Relaxed surfaces of Sc2SbS (Pnma)

Miller indices refer to the conventional cell with roughly a = 6.7 Å, b = 4.0 Å, c = 13.2 Å. A slab's termination, or an adsorbate's site, needn't be the most stable one. Unless it was free, the lattice is the bulk crystal's, which may come from another functional.

A (101) slab with S4Sc2 beyond the crystal's formula (20 S, 16 Sb and 34 Sc atoms), relaxed in r2SCAN:
70
Lattice="7.9899 0 0 0 14.8064 0 0 0 29.6259" pbc="T T F"
S 2.994 12.111 8.541
S 6.991 11.8 8.744
Sc 6.99 9.309 8.893
S 1.325 8.869 9.013
S 4.665 8.873 9.006
Sc 6.987 14.129 9.688
Sc 3.001 14.237 9.697
S 2.997 1.944 9.916
S 6.991 1.871 9.871
Sc 1.231 11.196 10.12
Sc 4.762 11.199 10.119
Sb 6.991 5.695 10.393
Sc 0.978 3.538 10.514
Sc 5.014 3.537 10.518
Sb 2.996 5.6 10.454
Sc 1.049 7.6 11.163
Sc 4.942 7.604 11.155
Sb 1.004 13.785 11.635
Sb 4.988 13.783 11.641
Sb 6.992 9.845 11.923
Sb 2.997 9.838 12.084
Sc 3.001 1.116 12.405
Sc 6.986 1.082 12.373
Sb 0.989 2.997 13.343
Sb 5.003 3.003 13.354
Sc 2.995 5.231 13.396
Sc 6.992 5.237 13.369
Sc 2.991 12.505 13.431
Sc 6.996 12.524 13.444
S 1.001 6.864 13.665
S 4.991 6.87 13.652
Sc 0.972 9.429 14.108
Sc 5.023 9.43 14.106
S 2.988 14.766 14.706
S 7 14.774 14.7
S 0.99 11.811 14.926
S 5.002 11.819 14.92
Sc 2.967 2.349 15.52
Sc 7.018 2.35 15.518
S 2.999 4.908 15.974
S 6.989 4.915 15.961
Sc 4.995 6.548 16.23
Sc 0.994 14.061 16.182
Sc 4.999 14.079 16.195
Sc 0.998 6.541 16.257
Sb 2.987 8.775 16.272
Sb 7.001 8.782 16.282
Sc 4.989 10.663 17.221
Sc 1.004 10.696 17.253
Sb 4.993 1.94 17.542
Sb 0.998 1.933 17.702
Sb 3.002 12.801 17.985
Sb 6.986 12.8 17.991
Sc 3.048 4.175 18.471
Sc 6.941 4.178 18.463
Sc 2.976 8.241 19.108
Sc 7.012 8.241 19.112
Sb 0.999 6.083 19.233
Sb 4.994 6.179 19.172
Sc 3.228 0.579 19.506
Sc 6.759 0.582 19.506
S 4.993 9.835 19.71
S 0.999 9.908 19.755
Sc 4.989 12.347 19.929
Sc 1.003 12.456 19.938
S 3.325 2.906 20.62
S 6.665 2.91 20.613
Sc 1 2.47 20.733
S 0.999 14.785 20.882
S 4.995 14.473 21.085

A (101) slab (8 S, 8 Sb and 16 Sc atoms), relaxed in r2SCAN:
32
Lattice="3.995 0 0 0 14.8064 0 0 0 27.1037" pbc="T T F"
S 2.996 0.219 7.454
Sc 2.996 2.472 8.437
S 2.996 4.994 8.655
Sc 0.999 14.411 8.927
Sb 2.996 8.738 9.141
Sc 0.999 6.607 9.293
Sc 0.999 10.57 10.065
Sb 0.999 2.084 10.408
Sb 2.996 12.84 10.603
Sc 2.996 4.174 11.158
Sb 0.999 6.043 12.127
Sc 2.996 8.256 12.118
Sc 2.996 0.737 12.163
S 0.999 9.903 12.438
Sc 0.999 12.473 12.803
S 2.996 2.996 13.462
S 0.999 0.032 13.642
Sc 2.996 5.361 14.301
S 2.996 7.932 14.666
Sc 0.999 2.291 14.941
Sc 0.999 9.578 14.986
Sb 2.996 11.791 14.977
Sc 0.999 13.66 15.946
Sb 0.999 4.994 16.501
Sb 2.996 0.944 16.695
Sc 2.996 7.264 17.039
Sc 2.996 11.227 17.81
Sb 0.999 9.097 17.963
Sc 2.996 3.424 18.177
S 0.999 12.841 18.449
Sc 0.999 0.556 18.667
S 0.999 2.809 19.65

A (101) slab with S3Sb beyond the crystal's formula (16 S, 14 Sb and 26 Sc atoms), relaxed in r2SCAN:
56
Lattice="7.9899 0 0 0 14.8064 0 0 0 26.2682" pbc="T T F"
Sb 6.99 10.089 7.483
Sb 0.985 3.184 8.498
Sb 5.008 3.178 8.499
Sc 3.002 5.24 8.816
Sc 6.986 5.291 8.817
S 1.033 6.919 8.992
S 4.96 6.917 9.021
Sc 6.991 12.349 9.113
Sc 0.791 9.387 9.528
Sc 5.201 9.384 9.531
S 6.992 14.673 10.032
S 2.993 14.72 10.087
S 1.083 11.775 10.292
S 4.908 11.776 10.289
Sc 2.992 2.362 10.436
Sc 6.995 2.396 10.427
S 3 4.933 11.295
S 6.989 4.967 11.29
Sc 1.063 14.064 11.49
Sc 4.927 14.059 11.487
Sc 1.031 6.586 11.573
Sc 4.964 6.581 11.63
Sb 2.998 8.828 11.675
Sb 6.991 8.785 11.788
Sb 5.003 1.965 12.74
Sc 1.005 10.805 12.659
Sc 4.987 10.813 12.655
Sb 0.99 1.959 12.766
Sb 2.987 12.842 13.528
Sb 7 12.848 13.503
Sc 3.003 3.993 13.614
Sc 6.985 4.001 13.61
Sb 0.999 6.022 14.481
Sb 4.992 5.979 14.594
Sc 3.026 8.225 14.638
Sc 6.959 8.22 14.696
Sc 3.062 0.748 14.781
Sc 6.927 0.742 14.778
S 1.001 9.84 14.978
S 4.99 9.874 14.973
Sc 0.995 12.411 15.841
Sc 4.998 12.445 15.832
S 3.082 3.03 15.979
S 6.907 3.032 15.976
S 0.997 0.134 16.236
S 4.997 0.087 16.181
Sc 2.789 5.423 16.737
Sc 7.199 5.42 16.74
Sc 0.999 2.458 17.156
S 3.03 7.89 17.248
S 6.957 7.888 17.277
Sc 1.004 9.516 17.451
Sc 4.988 9.567 17.452
Sb 2.982 11.628 17.769
Sb 7.005 11.623 17.77
Sb 1 4.717 18.785

A (101) slab with Sb2 beyond the crystal's formula (10 S, 12 Sb and 20 Sc atoms), relaxed in r2SCAN:
42
Lattice="3.995 0 0 0 14.8064 0 0 0 30.6092" pbc="T T F"
S 2.996 2.245 7.418
Sc 0.999 3.679 7.933
Sb 2.996 5.862 7.978
Sc 0.999 7.701 8.896
Sb 0.999 13.725 9.031
Sc 2.996 0.921 9.532
Sb 2.996 9.78 9.584
Sb 0.999 2.955 10.753
Sc 2.996 12.532 10.751
Sc 2.996 5.237 10.902
S 0.999 6.839 11.253
Sc 0.999 9.411 11.689
S 2.996 14.771 12.165
S 0.999 11.837 12.405
Sc 2.996 2.374 12.867
S 2.996 4.912 13.448
Sc 0.999 14.072 13.639
Sc 0.999 6.562 13.813
Sb 2.996 8.795 13.886
Sc 0.999 10.776 14.788
Sb 0.999 1.93 15.027
Sb 2.996 12.876 15.582
Sc 2.996 4.03 15.821
Sb 0.999 6.012 16.723
Sc 2.996 8.245 16.796
Sc 2.996 0.735 16.97
S 0.999 9.894 17.161
Sc 0.999 12.432 17.742
S 2.996 2.969 18.204
S 0.999 0.036 18.445
Sc 2.996 5.395 18.92
S 2.996 7.968 19.356
Sc 0.999 9.569 19.707
Sc 0.999 2.274 19.858
Sb 2.996 11.851 19.857
Sb 0.999 5.026 21.025
Sc 0.999 13.885 21.077
Sb 2.996 1.081 21.579
Sc 2.996 7.106 21.713
Sb 0.999 8.944 22.631
Sc 2.996 11.128 22.676
S 0.999 12.561 23.191

A (101) slab with Sb2Sc2 beyond the crystal's formula (14 S, 16 Sb and 30 Sc atoms), relaxed in r2SCAN:
60
Lattice="7.9899 0 0 0 14.8064 0 0 0 27.1037" pbc="T T F"
S 6.991 0.108 7.478
Sc 6.995 2.423 8.46
S 6.992 4.972 8.662
S 2.994 5.125 8.726
Sb 6.993 8.743 9.129
Sb 2.993 8.754 9.135
Sc 0.701 14.307 9.227
Sc 5.292 14.309 9.231
Sc 1.012 6.602 9.272
Sc 4.979 6.605 9.254
Sc 1.011 10.539 10.081
Sc 4.981 10.532 10.072
Sb 1.033 2.043 10.337
Sb 4.958 2.047 10.329
Sb 2.997 12.888 10.451
Sb 6.992 12.719 10.823
Sc 2.991 4.127 11.007
Sc 6.993 4.121 11.132
Sc 3.003 0.756 12.139
Sb 1.002 6.011 12.117
Sb 4.992 6.027 12.08
Sc 2.99 8.241 12.129
Sc 6.998 8.259 12.131
Sc 6.985 0.741 12.186
S 4.981 9.899 12.44
S 1.011 9.899 12.451
Sc 4.909 12.468 12.845
Sc 1.083 12.46 12.852
S 3.017 3.008 13.414
S 6.971 2.995 13.449
S 1.019 0.033 13.655
S 4.973 0.02 13.689
Sc 3.081 5.366 14.259
Sc 6.907 5.374 14.252
S 3.009 7.936 14.663
S 6.979 7.935 14.653
Sc 1.005 2.287 14.918
Sc 4.987 2.272 14.965
Sc 0.992 9.575 14.973
Sc 5 9.594 14.974
Sb 2.998 11.807 15.023
Sb 6.988 11.823 14.986
Sc 0.997 13.714 15.972
Sc 4.999 13.707 16.096
Sb 0.998 5.116 16.281
Sb 4.993 4.946 16.653
Sb 3.031 0.981 16.774
Sb 6.957 0.985 16.766
Sc 3.009 7.302 17.032
Sc 6.978 7.295 17.023
Sc 3.011 11.23 17.85
Sc 6.978 11.232 17.832
Sc 2.698 3.525 17.872
Sc 7.289 3.527 17.877
Sb 0.997 9.091 17.975
Sb 4.997 9.081 17.968
S 4.996 12.709 18.378
S 0.998 12.862 18.442
Sc 0.995 0.605 18.644
S 0.999 2.92 19.626

A (101) slab with Sb2 beyond the crystal's formula (20 S, 22 Sb and 40 Sc atoms), relaxed in r2SCAN:
82
Lattice="7.9899 0 0 0 14.8064 0 0 0 30.6092" pbc="T T F"
S 3.003 2.2 7.5
S 6.983 2.197 7.499
Sc 0.997 3.66 7.996
Sc 4.995 3.721 7.956
Sb 2.984 5.864 7.974
Sb 7.002 5.86 7.984
Sc 0.997 7.726 8.912
Sc 4.995 7.707 8.908
Sb 4.994 13.707 9.038
Sb 3.01 9.827 9.59
Sb 6.976 9.827 9.59
Sc 3.187 1.071 9.682
Sc 6.8 1.069 9.682
Sb 0.998 2.898 10.77
Sb 4.995 3.04 10.812
Sc 7.012 5.25 10.928
Sc 2.975 5.256 10.907
Sc 3.161 12.451 10.925
Sc 6.824 12.45 10.926
S 4.996 6.835 11.249
S 0.996 6.861 11.255
Sc 1 9.433 11.687
Sc 4.991 9.373 11.724
S 2.953 14.761 12.085
S 7.034 14.759 12.086
S 0.998 11.878 12.335
S 4.992 11.805 12.498
Sc 2.984 2.347 12.92
Sc 7.005 2.347 12.927
S 2.989 4.909 13.426
S 6.999 4.897 13.463
Sc 1.007 14.098 13.677
Sc 4.985 14.105 13.658
Sc 0.994 6.557 13.811
Sc 4.998 6.553 13.808
Sb 2.991 8.79 13.891
Sb 6.995 8.792 13.889
Sc 4.992 10.743 14.831
Sc 0.999 10.782 14.772
Sb 4.992 1.921 15.044
Sb 1.002 1.927 15.061
Sb 6.988 12.88 15.549
Sb 2.998 12.886 15.566
Sc 6.991 4.024 15.837
Sc 2.998 4.063 15.778
Sb 0.995 6.014 16.72
Sb 4.999 6.016 16.718
Sc 6.996 8.25 16.799
Sc 2.992 8.253 16.802
Sc 6.983 0.709 16.932
Sc 3.005 0.701 16.951
S 0.991 9.909 17.146
S 5.001 9.897 17.183
Sc 0.985 12.459 17.682
Sc 5.006 12.459 17.689
S 2.998 3.001 18.111
S 6.992 2.928 18.275
S 0.956 0.048 18.523
S 5.037 0.046 18.524
Sc 2.999 5.434 18.886
Sc 6.99 5.374 18.922
S 6.994 7.946 19.354
S 2.994 7.971 19.36
Sc 1.166 2.356 19.683
Sc 4.829 2.356 19.684
Sc 0.978 9.557 19.681
Sc 5.015 9.551 19.702
Sb 2.995 11.766 19.797
Sb 6.992 11.909 19.839
Sc 1.19 13.737 20.927
Sc 4.803 13.736 20.928
Sb 1.013 4.98 21.019
Sb 4.98 4.979 21.019
Sb 2.996 1.099 21.572
Sc 2.995 7.099 21.701
Sc 6.993 7.081 21.697
Sb 0.988 8.947 22.625
Sb 5.006 8.943 22.635
Sc 6.993 11.146 22.613
Sc 2.995 11.085 22.653
S 1.007 12.609 23.11
S 4.987 12.607 23.11

A (101) slab with Sb4Sc2 beyond the crystal's formula (20 S, 24 Sb and 42 Sc atoms), relaxed in r2SCAN:
86
Lattice="7.9899 0 0 0 14.8064 0 0 0 31.6731" pbc="T T F"
Sc 6.991 2.651 7.779
S 6.992 5.102 7.958
S 2.997 5.218 7.96
Sc 1.045 6.713 8.54
Sc 4.948 6.713 8.54
Sb 6.992 8.823 8.5
Sb 2.996 8.876 8.499
Sc 0.993 10.718 9.445
Sc 5 10.718 9.445
Sb 1.008 1.942 9.49
Sb 4.985 1.94 9.49
Sb 2.996 12.83 10.09
Sb 6.992 12.822 10.089
Sc 2.997 4.019 10.151
Sc 6.991 4.088 10.41
Sc 2.995 0.716 11.339
Sb 1.016 6.02 11.331
Sb 4.977 6.02 11.332
Sc 6.993 0.728 11.357
Sc 2.997 8.279 11.468
Sc 6.991 8.279 11.459
S 0.997 9.878 11.79
S 4.995 9.879 11.791
Sc 0.997 12.438 12.218
Sc 4.996 12.437 12.215
S 2.998 2.985 12.647
S 6.99 2.967 12.719
S 1.009 0.063 12.919
S 4.983 0.063 12.916
Sc 2.994 5.388 13.458
Sc 6.994 5.398 13.456
S 2.997 7.936 13.999
S 6.991 7.943 13.992
Sc 1.006 2.306 14.208
Sc 4.988 2.305 14.214
Sc 1.002 9.589 14.348
Sc 4.99 9.59 14.347
Sb 2.994 11.823 14.409
Sb 6.993 11.823 14.409
Sc 0.998 13.8 15.312
Sc 4.995 13.791 15.307
Sb 1.002 4.96 15.582
Sb 4.99 4.963 15.58
Sb 3 1.093 16.093
Sb 6.988 1.096 16.091
Sc 2.995 7.072 16.366
Sc 6.992 7.063 16.361
Sb 0.997 9.04 17.264
Sb 4.996 9.039 17.264
Sc 2.999 11.273 17.326
Sc 6.988 11.273 17.325
Sc 6.984 3.75 17.465
Sc 3.002 3.751 17.459
S 0.999 12.92 17.681
S 4.993 12.926 17.674
Sc 0.996 0.658 18.217
Sc 4.996 0.668 18.215
S 3.007 5.993 18.757
S 6.98 5.993 18.754
S 1 3.089 18.954
S 4.992 3.071 19.026
Sc 2.994 8.425 19.458
Sc 6.993 8.424 19.455
S 2.995 10.983 19.883
S 6.993 10.984 19.883
Sc 0.999 12.584 20.214
Sc 4.993 12.584 20.205
Sb 3.013 0.036 20.341
Sb 6.974 0.036 20.342
Sc 0.997 5.328 20.316
Sc 4.995 5.34 20.334
Sc 0.999 1.968 21.264
Sc 4.992 2.037 21.522
Sb 0.998 8.04 21.584
Sb 4.993 8.033 21.584
Sb 3.005 4.116 22.183
Sb 6.982 4.114 22.183
Sc 2.989 10.145 22.229
Sc 6.997 10.144 22.228
Sc 3.042 14.15 23.133
Sc 6.945 14.149 23.133
Sb 0.998 12.039 23.174
Sb 4.993 11.986 23.174
S 4.993 0.838 23.713
S 0.998 0.955 23.716
Sc 0.999 3.405 23.894

A (101) slab with Sb4Sc2 beyond the crystal's formula (20 S, 24 Sb and 42 Sc atoms), relaxed in r2SCAN:
86
Lattice="7.9899 0 0 0 14.8064 0 0 0 30.6092" pbc="T T F"
S 6.994 2.204 7.448
S 2.992 2.203 7.45
Sc 4.993 3.638 7.973
Sc 0.999 3.655 7.958
Sb 3.003 5.822 7.951
Sb 6.983 5.823 7.952
Sc 4.993 11.149 8.236
Sc 0.999 7.583 8.886
Sc 4.992 7.599 8.934
Sb 0.999 13.705 9.021
Sb 4.993 13.74 8.981
Sb 2.953 9.784 9.527
Sb 7.034 9.786 9.526
Sc 2.94 0.945 9.605
Sc 7.047 0.945 9.602
Sb 4.994 2.943 10.771
Sb 0.999 2.962 10.775
Sc 3.004 5.223 10.923
Sc 6.983 5.222 10.92
Sc 2.937 12.554 10.868
Sc 7.05 12.553 10.866
S 0.999 6.84 11.25
S 4.993 6.849 11.275
Sc 0.996 9.395 11.712
Sc 4.996 9.41 11.724
S 3.011 14.775 12.148
S 6.976 14.777 12.146
S 0.998 11.812 12.431
S 4.994 11.838 12.417
Sc 2.998 2.359 12.91
Sc 6.989 2.36 12.908
S 2.995 4.903 13.456
S 6.992 4.906 13.452
Sc 0.995 14.077 13.665
Sc 4.998 14.077 13.681
Sc 1 6.55 13.808
Sc 4.993 6.55 13.816
Sb 2.997 8.79 13.87
Sb 6.991 8.789 13.875
Sc 1 10.754 14.783
Sc 4.993 10.763 14.783
Sb 0.996 1.931 15.035
Sb 4.996 1.936 15.04
Sb 2.994 12.871 15.569
Sb 6.994 12.876 15.575
Sc 2.997 4.043 15.826
Sc 6.99 4.052 15.826
Sb 0.999 6.018 16.734
Sb 4.993 6.017 16.739
Sc 2.997 8.257 16.793
Sc 6.99 8.257 16.802
Sc 2.992 0.73 16.928
Sc 6.995 0.729 16.945
S 0.998 9.9 17.157
S 4.995 9.904 17.153
Sc 1.001 12.447 17.701
Sc 4.992 12.447 17.7
S 2.996 2.968 18.192
S 6.992 2.995 18.178
S 1.013 0.03 18.463
S 4.979 0.031 18.461
Sc 2.994 5.396 18.886
Sc 6.994 5.412 18.897
S 2.997 7.957 19.334
S 6.991 7.966 19.359
Sc 0.94 2.254 19.744
Sc 5.053 2.253 19.741
Sc 1.007 9.584 19.69
Sc 4.986 9.584 19.686
Sb 6.991 11.845 19.834
Sb 2.996 11.864 19.838
Sc 0.943 13.861 21.008
Sc 5.05 13.862 21.005
Sb 0.956 5.021 21.083
Sb 5.037 5.022 21.082
Sb 2.997 1.066 21.629
Sb 6.991 1.101 21.588
Sc 2.998 7.207 21.676
Sc 6.991 7.223 21.723
Sc 2.997 3.657 22.374
Sc 2.997 11.168 22.636
Sb 1.007 8.983 22.657
Sb 4.986 8.984 22.658
Sc 6.991 11.151 22.652
S 0.996 12.603 23.161
S 4.998 12.604 23.159

A (101) slab with S2 beyond the crystal's formula (18 S, 16 Sb and 32 Sc atoms), relaxed in r2SCAN:
66
Lattice="7.9899 0 0 0 14.8064 0 0 0 27.1037" pbc="T T F"
S 3.066 0.247 7.405
S 6.921 0.249 7.402
S 1 11.888 7.66
Sc 2.969 2.458 8.395
Sc 7.018 2.459 8.393
S 2.991 4.976 8.65
Sc 0.996 14.039 8.616
S 6.998 4.974 8.656
Sc 4.995 14.384 8.884
Sb 3.022 8.7 9.161
Sb 6.968 8.694 9.193
Sc 1.002 6.611 9.279
Sc 4.994 6.585 9.28
Sc 0.999 10.712 9.738
Sc 4.994 10.579 10.081
Sb 0.995 1.993 10.355
Sb 4.997 2.066 10.37
Sb 3.056 12.877 10.674
Sb 6.931 12.884 10.67
Sc 2.976 4.121 11.134
Sc 7.012 4.127 11.151
Sb 0.995 6.029 12.11
Sb 4.999 6.019 12.109
Sc 7.002 8.248 12.149
Sc 2.988 8.266 12.112
Sc 3 0.73 12.161
Sc 6.985 0.753 12.187
S 0.995 9.907 12.357
S 4.999 9.895 12.45
Sc 0.995 12.466 12.762
Sc 4.998 12.474 12.868
S 3 2.973 13.44
S 6.989 3.004 13.469
S 1.001 0.024 13.634
S 4.99 0.055 13.663
Sc 2.992 5.36 14.236
Sc 6.995 5.368 14.342
S 2.991 7.939 14.654
S 6.995 7.928 14.747
Sc 1.005 2.275 14.917
Sc 4.99 2.298 14.943
Sc 0.988 9.586 14.955
Sc 5.002 9.568 14.992
Sb 2.991 11.816 14.994
Sb 6.995 11.805 14.994
Sc 0.977 13.708 15.953
Sc 5.014 13.713 15.969
Sb 1.059 4.95 16.433
Sb 4.934 4.957 16.43
Sb 2.993 0.962 16.734
Sb 6.995 1.035 16.749
Sc 2.996 7.256 17.023
Sc 6.99 7.122 17.366
Sc 2.996 11.249 17.824
Sc 6.988 11.224 17.825
Sb 1.022 9.14 17.91
Sb 4.968 9.135 17.943
Sc 2.995 3.45 18.22
S 0.992 12.86 18.448
Sc 6.993 3.795 18.488
S 4.999 12.858 18.454
Sc 0.972 0.569 18.711
Sc 5.021 0.57 18.709
S 6.99 5.946 19.444
S 1.069 2.779 19.702
S 4.924 2.781 19.699

A (101) slab with SSb beyond the crystal's formula (8 S, 8 Sb and 14 Sc atoms), relaxed in r2SCAN:
30
Lattice="3.995 0 0 0 14.8064 0 0 0 27.4199" pbc="T T F"
Sb 0.999 13.783 7.504
Sc 2.996 0.918 8.277
Sb 0.999 2.947 9.118
Sc 2.996 12.699 9.379
Sc 2.996 5.213 9.453
S 0.999 6.699 9.502
S 2.996 0.016 10.685
S 0.999 11.869 10.777
Sc 2.996 2.438 11.333
S 2.996 4.958 11.918
Sc 0.999 6.691 12.072
Sc 0.999 14.071 12.163
Sb 2.996 8.752 12.383
Sc 0.999 10.632 13.043
Sb 0.999 1.996 13.451
Sb 2.996 12.811 13.969
Sc 2.996 4.175 14.377
Sb 0.999 6.054 15.037
Sc 2.996 0.736 15.257
Sc 2.996 8.116 15.348
S 0.999 9.849 15.502
Sc 0.999 12.369 16.087
S 2.996 2.938 16.643
S 0.999 14.79 16.735
S 2.996 8.108 17.918
Sc 0.999 2.107 18.041
Sc 0.999 9.593 17.967
Sb 2.996 11.859 18.302
Sc 0.999 13.889 19.143
Sb 2.996 1.023 19.916
